Relaxed structures: P63/mmc Ti3Al(0001) on Pm-3m LaPb3(111)

4 cells of Ti3Al(0001) on 3 of LaPb3(111), with [2-1-10] along [1-21]; the film is strained by +5.0% and +5.0% in the plane and −2.8% along its normal. The learned potential PET-MAD placed the film on the substrate, for up to three pairs of terminations. DFT then relaxed up to 6 Å on each side of the interface, with the rest of the substrate held and the rest of the film rigid, and the same atoms of each slab alone.

The interface (20 Al, 15 La, 45 Pb and 60 Ti atoms), relaxed in r2SCAN+rVV10:
140
Lattice="0 12.0539 0 -10.439 -6.027 0 0 0 38.4" pbc="T T F"
Pb -8.688 -5.003 7.663
Pb -6.968 -2.024 7.666
Pb -8.724 1.016 7.668
Pb -5.208 1.024 7.663
Pb -1.765 1.016 7.668
Pb -3.488 4.003 7.666
Pb -5.244 7.043 7.668
Pb -1.728 7.051 7.663
Pb -0.008 10.03 7.666
La -3.494 -2.005 7.949
La -6.974 4.022 7.949
La -0.015 4.022 7.949
Pb -8.641 -3.049 10.537
Pb -5.292 -3.045 10.539
Pb -3.485 0.081 10.534
Pb -8.772 2.982 10.539
Pb -5.161 2.978 10.537
Pb -1.813 2.982 10.539
Pb -6.964 6.107 10.534
Pb -0.005 6.107 10.534
Pb -1.681 9.004 10.537
La -6.97 0.003 10.69
La -0.011 0.003 10.69
La -3.49 6.03 10.69
La -6.959 -4.018 13.406
Pb -8.699 -1.005 13.406
Pb -5.22 -1.005 13.406
Pb -1.74 -1.004 13.406
Pb -6.959 2.009 13.406
La -3.48 2.009 13.406
Pb 0 2.009 13.406
Pb -8.699 5.022 13.406
Pb -5.22 5.022 13.406
Pb -1.74 5.022 13.406
Pb -3.48 8.036 13.406
La 0 8.036 13.406
Pb -6.958 -2.052 16.144
Pb -1.718 7.039 16.124
Pb -8.719 0.997 16.195
Pb -5.226 0.994 16.234
Pb -1.754 0.997 16.174
Pb -3.485 3.998 16.178
Pb -8.698 7.003 16.163
Pb -5.231 7.023 16.165
Pb -0.005 10.025 16.199
La -10.419 -2.027 16.258
La -3.508 -2.005 16.3
La -6.969 3.988 16.327
La -3.392 6.123 18.773
La -10.434 -5.993 18.861
La -7.054 -0.158 18.867
Pb -8.758 -3.133 19.155
Pb -5.299 8.89 19.231
Pb -3.599 -0.194 19.283
Pb -5.354 2.815 19.281
Pb -8.733 2.923 19.279
Pb -1.777 3.132 19.266
Pb -0.042 5.791 19.258
Pb -6.785 6.011 19.251
Pb -1.672 9.217 19.308
Ti -7.245 -3.565 21.655
Ti -1.982 5.345 21.749
Ti -4.777 6.947 21.74
Ti -9.835 -2.058 21.756
Ti -4.717 -2.055 21.807
Ti -1.996 -0.628 21.774
Ti -9.828 0.899 21.762
Ti -4.733 0.973 21.762
Ti -7.217 2.382 21.816
Ti -10.003 3.976 21.755
Ti -4.619 3.985 21.768
Ti -9.919 -5.17 21.895
Al -7.245 -0.543 21.891
Al -2.035 2.337 21.878
Al -7.359 5.38 21.875
Al -2.13 8.324 21.852
Ti -8.106 -2.105 23.962
Ti -5.541 -0.57 24.002
Ti -8.152 0.887 24.006
Ti -2.921 0.896 23.961
Al -5.525 2.428 23.988
Ti -0.32 2.438 23.975
Ti -8.2 3.934 23.97
Ti -2.896 3.894 23.972
Ti -5.579 5.42 23.973
Al -0.307 5.427 23.971
Ti -2.967 6.883 23.971
Ti -8.11 6.96 23.958
Al -5.562 8.433 23.963
Ti -0.364 8.412 23.954
Ti -2.922 9.892 23.965
Al -0.344 11.414 24.01
Ti -9.911 -5.171 26.225
Ti -7.245 -3.622 26.225
Ti -4.691 -2.158 26.225
Ti -9.923 -2.086 26.226
Al -7.287 -0.615 26.225
Ti -2.025 -0.609 26.225
Ti -9.911 0.856 26.225
Ti -4.703 0.928 26.226
Ti -7.245 2.404 26.225
Al -2.068 2.398 26.225
Ti -9.923 3.941 26.226
Ti -4.691 3.869 26.225
Al -7.287 5.412 26.225
Ti -2.025 5.418 26.225
Ti -4.703 6.954 26.226
Al -2.068 8.425 26.225
Al -5.548 2.4 28.427
Al -0.328 5.413 28.427
Al -5.548 8.427 28.427
Al -0.328 11.44 28.427
Ti -8.143 -2.095 28.506
Ti -5.577 -0.618 28.508
Ti -8.139 0.865 28.504
Ti -2.923 0.918 28.506
Ti -0.358 2.396 28.508
Ti -8.143 3.932 28.506
Ti -2.919 3.879 28.504
Ti -5.577 5.409 28.508
Ti -8.139 6.892 28.504
Ti -2.923 6.945 28.506
Ti -0.358 8.423 28.508
Ti -2.919 9.906 28.504
Ti -9.968 -5.255 30.637
Ti -7.164 -3.631 30.634
Ti -4.748 -2.241 30.637
Ti -9.967 -2.006 30.638
Ti -1.944 -0.618 30.634
Ti -9.968 0.772 30.637
Ti -4.748 1.008 30.638
Ti -7.164 2.396 30.634
Ti -4.748 3.785 30.637
Ti -9.967 4.021 30.638
Ti -1.944 5.409 30.634
Ti -4.748 7.035 30.638
Al -7.293 -0.616 30.751
Al -2.074 2.398 30.751
Al -7.293 5.411 30.751
Al -2.074 8.425 30.751

The strained slab of P63/mmc Ti3Al(0001) alone (20 Al and 60 Ti atoms), relaxed in r2SCAN+rVV10:
80
Lattice="0 12.0539 0 -10.439 -6.027 0 0 0 22.4" pbc="T T F"
Al -7.292 -0.63 6.667
Al -2.072 2.383 6.667
Al -7.292 5.397 6.667
Al -2.072 8.41 6.667
Ti -9.971 -5.274 6.849
Ti -7.138 -3.646 6.846
Ti -4.752 -2.26 6.849
Ti -9.979 -2.005 6.846
Ti -1.919 -0.633 6.846
Ti -9.971 0.753 6.849
Ti -4.759 1.009 6.846
Ti -7.138 2.381 6.846
Ti -4.752 3.767 6.849
Ti -9.979 4.022 6.846
Ti -1.919 5.394 6.846
Ti -4.759 7.036 6.846
Ti -8.149 -2.113 8.897
Ti -5.579 -0.628 8.9
Ti -8.142 0.855 8.9
Ti -2.929 0.9 8.897
Ti -0.359 2.386 8.9
Ti -8.149 3.914 8.897
Ti -2.923 3.868 8.9
Ti -5.579 5.399 8.9
Ti -8.142 6.882 8.9
Ti -2.929 6.928 8.897
Ti -0.359 8.413 8.9
Ti -2.923 9.895 8.9
Al -5.55 2.386 9.03
Al -0.33 5.399 9.03
Al -5.55 8.412 9.03
Al -0.33 11.426 9.03
Ti -9.915 -5.187 11.198
Ti -7.249 -3.638 11.198
Ti -4.695 -2.174 11.198
Ti -9.927 -2.102 11.199
Al -7.292 -0.631 11.199
Ti -2.029 -0.625 11.198
Ti -9.915 0.84 11.198
Ti -4.707 0.912 11.199
Ti -7.249 2.388 11.198
Al -2.072 2.382 11.199
Ti -9.927 3.925 11.199
Ti -4.695 3.853 11.198
Al -7.292 5.396 11.199
Ti -2.029 5.402 11.198
Ti -4.707 6.939 11.199
Al -2.072 8.409 11.199
Al -5.552 2.384 13.4
Al -0.333 5.397 13.4
Al -5.552 8.411 13.4
Al -0.333 11.424 13.4
Ti -8.147 -2.111 13.48
Ti -5.581 -0.634 13.481
Ti -8.143 0.849 13.477
Ti -2.927 0.902 13.48
Ti -0.362 2.38 13.481
Ti -8.147 3.916 13.48
Ti -2.923 3.863 13.477
Ti -5.581 5.393 13.481
Ti -8.143 6.876 13.477
Ti -2.927 6.929 13.48
Ti -0.362 8.407 13.481
Ti -2.923 9.89 13.477
Ti -9.972 -5.271 15.61
Ti -7.168 -3.647 15.607
Ti -4.753 -2.257 15.61
Ti -9.972 -2.022 15.611
Ti -1.948 -0.634 15.607
Ti -9.972 0.756 15.61
Ti -4.752 0.992 15.611
Ti -7.168 2.38 15.607
Ti -4.753 3.769 15.61
Ti -9.972 4.005 15.611
Ti -1.948 5.393 15.607
Ti -4.752 7.019 15.611
Al -7.298 -0.632 15.724
Al -2.078 2.382 15.724
Al -7.298 5.395 15.724
Al -2.078 8.409 15.724
